Relaxed structures: amorphous Co55Fe24P21

A learned potential made each cell by melting and quenching, and DFT then relaxed it at 0 K.

A cell of the glass, with its volume free (Co55Fe24P21), relaxed in r2SCAN:
100
Lattice="10.3745 0 0 0 10.3745 0 0 0 10.3745" pbc="T T T"
Co 1.135 0.466 0.04
P 0.394 8.717 0.002
Fe 9.063 7.218 0.308
Co 1.118 3.121 0.414
P 10.155 5.134 0.444
Co 5.112 8.661 0.433
P 5.695 4.64 0.533
Co 2.592 8.753 0.538
Fe 4.356 0.517 0.667
Fe 9.4 1.495 0.703
Co 6.979 0.337 0.864
Co 7.154 2.915 1.002
Fe 7.886 5.333 1.306
P 2.896 6.65 1.334
Co 5.018 6.477 1.557
Co 2.804 2.026 1.7
Fe 3.657 4.131 1.84
P 2.159 10.256 1.947
Co 9.782 3.538 2.015
Co 1.432 5.173 1.979
Fe 7.092 7.954 1.971
Fe 9.57 9.525 2.114
Fe 0.858 7.631 2.21
Fe 5.488 1.806 2.529
Co 5.338 9.69 2.618
Co 0.483 1.319 2.671
P 8.962 7.075 2.709
Co 5.868 4.352 2.772
Co 3.412 8.252 2.83
Co 8.295 1.588 2.904
P 7.438 10.037 2.896
P 7.946 3.789 3.149
Co 3.57 0.538 3.464
P 5.471 7.469 3.498
Fe 1.536 3.359 3.556
Co 3.675 5.795 3.592
Co 9.701 5.288 3.798
Fe 1.284 9.453 3.759
Co 3.946 2.992 4.034
Co 7.18 6.046 4.018
P 1.467 5.758 4.136
Fe 7.914 8.41 4.349
Co 10.262 7.662 4.461
Fe 9.583 10.36 4.537
Co 9.61 2.856 4.572
Co 6.511 0.299 4.741
Fe 6.559 2.828 4.658
P 5.251 4.739 4.852
Co 4.755 8.91 4.94
Co 1.526 1.325 4.983
Co 2.528 7.434 5.081
P 2.827 9.794 5.298
P 8.174 1.56 5.554
Co 4.242 1.087 5.711
Co 2.777 4.793 5.661
P 9.285 4.647 5.903
P 2.842 2.667 6.127
Co 8.442 6.618 6.098
Co 0.596 6.028 6.207
Co 4.743 6.359 6.26
Fe 6.546 8.209 6.259
Fe 1.042 8.992 6.273
Co 6.98 4.576 6.381
P 9.262 8.588 6.365
Co 0.817 3.431 6.473
Co 10.147 1.195 6.568
Co 4.809 3.517 6.666
P 5.47 10.127 6.895
Co 7.913 10.198 6.857
Co 3.483 8.37 7.036
Fe 6.58 1.961 7.103
Co 8.851 3.125 7.356
Fe 2.106 0.645 7.535
P 6.621 6.249 7.631
Fe 2.5 6.177 7.688
Co 2.736 3.565 8.135
Co 4.431 1.471 8.233
Fe 10.301 7.231 8.155
Co 8.016 8.059 8.249
Co 10.219 10.017 8.21
Co 5.395 7.957 8.338
Fe 8.64 5.427 8.375
Co 4.662 5.142 8.537
Co 0.539 4.644 8.584
Fe 1.844 8.654 8.608
Co 0.382 2.164 8.708
Co 6.436 10.129 8.847
Co 8.326 1.416 8.895
Co 6.719 3.811 8.871
Co 3.865 9.699 9.002
P 2.655 1.877 9.609
Co 3.725 7.076 9.624
P 6.21 1.758 9.652
Co 9.02 3.545 9.838
Fe 6.531 6.474 9.934
Co 8.942 9.755 10.05
Co 2.774 4.873 10.081
Fe 1.207 6.653 10.088
Co 4.494 2.986 10.188
P 7.196 8.589 10.218

A cell of the glass, with its volume free (Co55Fe24P21), relaxed in r2SCAN:
100
Lattice="10.3769 0 0 0 10.3769 0 0 0 10.3769" pbc="T T T"
P 4.674 5.822 0.106
Co 1.387 0.927 0.184
Fe 9.797 4.161 0.167
Co 4.135 8.824 0.323
P 7.772 3.116 0.602
Co 2.734 6.574 0.654
Fe 9.843 9.925 0.681
Co 7.815 8.668 0.826
Co 9.955 6.848 0.881
Co 1.646 8.952 0.912
Co 7.643 0.866 0.994
P 3.132 2.022 1.012
P 1.186 5.143 1.128
Co 6.086 4.487 1.18
Co 5.873 7.206 1.422
Fe 5.432 1.975 1.492
Fe 9.8 2.154 1.556
Fe 3.269 4.233 1.601
P 5.91 9.606 1.568
Co 3.289 0.153 2.047
P 8.012 6.822 2.009
Co 8.471 4.665 2.084
P 2.938 7.998 2.272
Co 0.77 0.287 2.452
Co 1.698 2.454 2.616
Co 4.196 6.185 2.735
Co 1.265 6.695 2.814
Fe 9.883 8.454 2.844
Co 7.598 2.52 2.903
Co 0.234 4.287 2.947
Fe 8.527 0.169 3.112
P 5.042 4.143 3.061
Co 4.61 8.757 3.233
Co 7.061 8.398 3.289
Co 5.966 0.553 3.358
Co 6.698 5.643 3.541
Fe 3.941 2.224 3.585
Co 2.6 4.479 3.922
Co 9.982 1.997 3.956
Fe 9.114 6.278 3.957
Co 2.065 9.131 3.965
P 3.798 0.07 4.467
Fe 8.66 3.94 4.536
P 5.392 7.16 4.518
P 0.137 10.181 4.49
Co 6.048 3.109 4.645
P 0.868 5.658 4.691
Co 2.995 6.987 4.662
Co 1.873 1.264 4.77
Co 4.631 5.185 5.024
P 7.044 9.833 5.02
Co 7.837 1.62 5.199
Co 0.42 7.788 5.187
Fe 7.443 7.468 5.538
Fe 0.839 3.471 5.563
Co 3.225 3.011 5.739
Fe 5.488 1.085 5.781
Co 5.092 8.962 5.758
Co 8.955 9.704 5.859
Fe 6.946 4.992 6.037
Fe 9.604 5.579 6.416
Co 1.161 9.881 6.437
Fe 10.068 1.48 6.48
Co 2.865 8.337 6.54
Fe 2.254 5.854 6.582
P 8.555 3.202 6.737
Co 3.367 0.44 6.761
P 9.189 7.902 6.917
P 4.801 4.416 6.985
Fe 5.012 6.836 7.027
Co 6.394 2.867 7.129
Fe 6.89 8.99 7.508
Co 7.775 0.913 7.648
Co 0.839 7.646 7.603
P 2.031 3.791 7.654
Fe 7.528 6.472 7.811
Co 3.995 2.617 7.947
P 5.366 0.842 7.981
Co 1.569 1.585 7.993
Co 10.308 3.632 8.033
Co 4.464 9.14 8.194
Co 10.136 10.115 8.263
Co 3.452 5.094 8.67
Co 2.115 9.667 8.745
Co 7.989 3.864 8.825
Co 5.9 4.898 8.848
Fe 3.024 7.399 8.784
P 9.38 5.62 8.858
Co 9.009 7.979 9.128
Co 1.089 5.703 9.287
Fe 5.92 7.549 9.364
P 8.235 10.066 9.433
Co 9.597 1.751 9.456
Fe 6.285 2.237 9.526
Co 3.807 0.75 9.668
P 0.766 7.941 9.702
Co 6.118 10.06 9.746
Fe 1.677 3.265 9.972
Co 4.322 3.368 10.104
Co 7.699 6.037 10.285

A cell of the glass, with its volume free (Co55Fe24P21), relaxed in r2SCAN:
100
Lattice="10.364 0 0 0 10.364 0 0 0 10.364" pbc="T T T"
Fe 9.413 2.131 0.007
Co 6.175 9.377 0.047
Co 5.192 7.063 0.426
Co 4.781 0.907 0.708
Co 8.4 9.001 0.691
Fe 3.571 3.184 0.788
P 10.086 4.335 0.789
Co 7.282 1.071 0.991
Fe 7.645 3.417 0.993
P 7.326 7.038 1.016
Fe 3.277 5.555 1.149
Fe 1.148 1.623 1.158
Co 0.426 8.691 1.26
Co 2.689 10.096 1.267
P 4.552 9.044 1.394
Co 0.712 6.2 1.505
Co 2.705 7.717 1.483
Co 5.711 4.848 1.619
Co 8.394 5.423 1.9
Co 1.587 3.837 2.01
Co 9.556 0.436 2.094
Co 5.602 2.551 2.178
Co 9.604 2.938 2.416
Co 6.295 8.279 2.498
Co 3.34 1.645 2.629
P 7.665 9.992 2.682
P 1.256 9.982 2.83
Co 5.473 0.247 2.947
Co 8.914 8.033 2.858
Fe 4.534 6.455 3.074
Fe 2.131 5.918 3.329
Co 3.79 4.063 3.438
Co 3.659 8.812 3.385
Fe 0.939 1.647 3.537
Fe 9.904 5.905 3.614
Co 0.989 7.93 3.601
Co 7.474 1.589 3.761
P 6.13 4.145 3.825
Co 7.103 6.304 3.86
Co 8.324 4.124 4.084
Co 4.953 2.034 4.437
Fe 0.916 3.883 4.429
P 9.383 2.317 4.645
Fe 9.665 10.163 4.563
P 2.712 2.262 4.735
P 5.55 7.845 4.661
Fe 7.296 9.319 4.794
Co 2.037 10.012 4.943
Co 3.029 7.356 5.22
P 2.879 5.075 5.266
Co 9.316 7.845 5.312
Co 4.595 9.837 5.322
P 6.282 0.885 5.62
Fe 5.286 5.631 5.589
P 8.519 5.738 5.57
Fe 0.789 5.987 5.697
Co 6.834 3.184 5.825
P 1.06 8.245 5.807
Co 0.72 1.622 5.941
Co 4.209 3.549 6.143
Co 7.076 7.299 6.338
Fe 8.439 1.088 6.398
Co 9.449 3.776 6.441
Co 3.432 1.209 6.497
Co 4.665 7.831 6.765
Fe 1.791 3.522 6.943
P 8.452 8.945 7.115
Co 0.154 9.828 7.063
Fe 2.786 9.248 7.169
Co 6.409 9.734 7.308
Co 7.449 5.026 7.431
Co 5.588 1.824 7.491
Fe 3.34 5.567 7.497
Co 9.219 6.644 7.594
P 5.556 4.006 7.846
P 0.561 5.184 7.805
Co 1.333 7.327 7.827
Fe 1.775 1.14 8.066
Co 9.96 2.032 8.067
Fe 5.67 6.341 8.2
Fe 7.728 2.825 8.423
Co 3.568 2.894 8.499
Co 4.226 0.121 8.625
Co 8.404 0.164 8.848
P 5.164 8.486 8.78
Fe 7.475 7.742 8.977
Fe 9.888 8.493 9.029
Co 9.349 4.436 9.075
Co 3.372 7.374 9.14
P 6.341 0.875 9.276
Co 1.977 5.169 9.518
Fe 1.725 9.52 9.458
Co 1.263 2.998 9.617
Co 4.495 4.942 9.664
Co 5.776 2.936 9.945
Co 7.061 5.305 9.914
P 2.89 1.227 10.046
P 1.305 7.319 10.061
P 10.071 0.02 10.295
Co 9.309 6.63 10.311

A cell of the glass, with its volume free (Co55Fe24P21), relaxed in r2SCAN:
100
Lattice="10.3707 0 0 0 10.3707 0 0 0 10.3707" pbc="T T T"
P 9.705 6.63 0.081
Fe 5.265 7.907 0.288
Co 3.449 9.519 0.323
Co 8.155 0.484 0.449
P 3.601 1.408 0.37
P 2.277 5.33 0.449
Co 9.944 2.338 0.649
Co 7.458 2.914 0.554
Co 4.452 5.57 0.649
Co 5.612 0.551 0.714
Co 0.273 4.798 1.021
P 7.273 8.946 1.081
Fe 1.459 1.051 1.225
P 6.11 4.461 1.33
Co 8.179 5.295 1.395
Co 3.145 3.345 1.451
Co 1.037 7.168 1.493
Co 8.841 7.621 1.938
P 7.116 1.278 2.205
P 9.205 3.602 2.204
Co 6.25 6.685 2.207
Co 3.565 7.323 2.195
P 2.226 9.078 2.172
Co 3.756 0.653 2.418
Fe 5.403 9.232 2.427
Co -0.001 9.369 2.422
Co 5.449 2.617 2.474
Fe 9.671 1.284 2.849
Co 0.96 3.107 2.77
Fe 2.191 5.279 2.765
Fe 4.633 4.957 3.114
Co 7.983 9.827 3.073
Fe 10.161 5.682 3.314
Fe 7.266 4.168 3.428
Co 1.542 0.511 3.497
P 7.98 6.406 3.565
Co 3.146 3.095 3.858
P 5.003 7.49 3.864
Co 1.447 7.454 3.991
Co 3.462 9.068 4.128
Co 7.631 1.778 4.259
Fe 9.476 8.048 4.309
Co 5.696 0.225 4.527
P 3.538 0.935 4.537
Fe 9.446 3.532 4.515
Co 6.976 8.176 4.641
Co 6.154 5.75 4.84
Fe 3.386 6.255 4.813
Co 9.931 0.034 4.926
Fe 5.362 3.061 4.909
Co 1.389 4.751 4.939
Fe 1.051 2.309 5.006
P 7.824 10.162 5.383
Co 8.449 6.159 5.737
Co 1.961 0.087 5.832
Co 7.338 3.709 5.829
P 3.454 4.232 5.928
P 0.62 8.706 5.912
Co 4.985 7.636 6.103
Co 0.42 6.459 6.179
Co 9.143 1.878 6.326
Fe 3.693 2.05 6.402
Co 2.671 8.166 6.366
Fe 4.261 10.021 6.459
Fe 6.55 1.429 6.588
Co 8.859 8.532 6.762
Fe 9.803 4.198 6.888
Co 5.175 5.34 6.952
Co 6.476 9.409 6.968
P 1.199 1.622 7.078
Co 1.752 3.743 7.296
Fe 2.688 6.098 7.312
P 7.495 5.035 7.484
Co 0.235 10.121 7.734
Fe 5.463 3.18 7.784
Fe 6.81 7.286 7.934
Co 8.32 0.442 8.135
Co 7.876 2.939 8.196
Co 9.111 6.445 8.196
Co 0.798 7.732 8.158
Co 4.581 8.541 8.365
Co 10.19 2.213 8.548
P 3.27 2.542 8.542
P 2.535 9.146 8.516
Co 4.712 0.768 8.63
Co 0.878 5.407 8.841
P 4.753 6.407 8.874
Co 3.442 4.645 9.02
Co 2.036 0.812 9.167
P 6.703 1.483 9.326
Fe 9.02 8.777 9.258
Co 6.635 9.461 9.303
Fe 6.487 5.051 9.466
Fe 9.161 4.295 9.576
Co 2.802 7.192 9.761
P 10.138 0.452 9.889
Co 1.502 3.285 9.887
Co 5.024 2.989 10.191
Co 7.528 7.115 10.241
Fe 1.005 8.97 10.332
